Relaxed structures: Pm-3m VIr3(111) on P4/mmm FePd(101)

1 cell of VIr3(111) on 2 of FePd(101), with [1-10] along [1-1-1]; the film is strained by +0.5% and −1.2% in the plane and +0.3% along its normal. The learned potential PET-MAD placed the film on the substrate, for up to three pairs of terminations. DFT then relaxed up to 6 Å on each side of the interface, with the rest of the substrate held and the rest of the film rigid, and the same atoms of each slab alone.

The interface (12 Fe, 18 Ir, 12 Pd and 6 V atoms), relaxed in r2SCAN+rVV10:
48
Lattice="2.6999 4.5977 0 -2.6999 4.5977 0 0 0 38.4" pbc="T T F"
Fe 0 1.268 7.211
Pd -1.35 3.567 7.211
Pd 1.35 3.567 7.211
Fe 0 5.866 7.211
Fe 0 2.853 9.396
Pd -1.35 5.152 9.396
Pd 1.35 5.152 9.396
Fe 0 7.451 9.396
Fe 0 4.439 11.581
Pd -1.35 6.738 11.581
Pd 1.35 6.738 11.581
Fe 0 9.037 11.581
Pd -1.349 3.746 13.745
Pd 1.349 3.746 13.745
Fe 0 1.443 13.8
Fe 0 6.042 13.799
Fe 0 2.953 15.886
Fe 0 7.551 15.882
Pd -1.348 5.246 15.986
Pd 1.348 5.246 15.986
Pd -1.362 2.376 18.084
Pd 1.362 2.376 18.084
Fe 0 0.051 18.18
Fe 0 4.617 18.209
Ir 0 3.059 20.345
Ir -1.342 5.354 20.326
Ir 1.342 5.354 20.326
V 0 7.67 20.359
V 0.001 4.604 22.423
Ir -1.353 2.313 22.509
Ir 1.353 2.313 22.509
Ir 2.7 4.597 22.493
Ir -1.353 3.856 24.696
Ir 1.352 3.855 24.696
Ir -0.001 6.149 24.7
V 0.001 1.554 24.754
V 0.004 7.692 26.843
Ir -0.001 3.096 26.898
Ir -1.355 5.397 26.899
Ir 1.352 5.397 26.901
Ir 0 0.035 29.099
Ir -1.354 2.341 29.095
Ir 1.354 2.341 29.097
V -0.001 4.637 29.191
V 0.005 1.577 31.175
Ir -1.314 3.897 31.234
Ir 1.322 3.896 31.235
Ir 0.003 6.154 31.235

The strained slab of Pm-3m VIr3(111) alone (18 Ir and 6 V atoms), relaxed in r2SCAN+rVV10:
24
Lattice="2.6999 4.5977 0 -2.6999 4.5977 0 0 0 24" pbc="T T F"
Ir 0 3.033 6.558
Ir -1.315 5.28 6.556
Ir 1.315 5.28 6.557
V 0 7.583 6.631
V 0 4.544 8.583
Ir -1.346 6.842 8.71
Ir 1.346 6.842 8.71
Ir 0 9.14 8.708
Ir -1.353 3.779 10.899
Ir 1.353 3.779 10.898
Ir 0 6.077 10.897
V -0.001 1.478 10.959
V 0.004 7.621 13.044
Ir -0.001 3.024 13.1
Ir -1.355 5.326 13.1
Ir 1.352 5.325 13.102
Ir -1.346 6.867 15.298
Ir 1.346 6.867 15.296
Ir 0.001 9.159 15.3
V -0.001 4.566 15.393
V 0.005 1.506 17.376
Ir -1.314 3.825 17.435
Ir 1.322 3.825 17.436
Ir 0.003 6.083 17.436
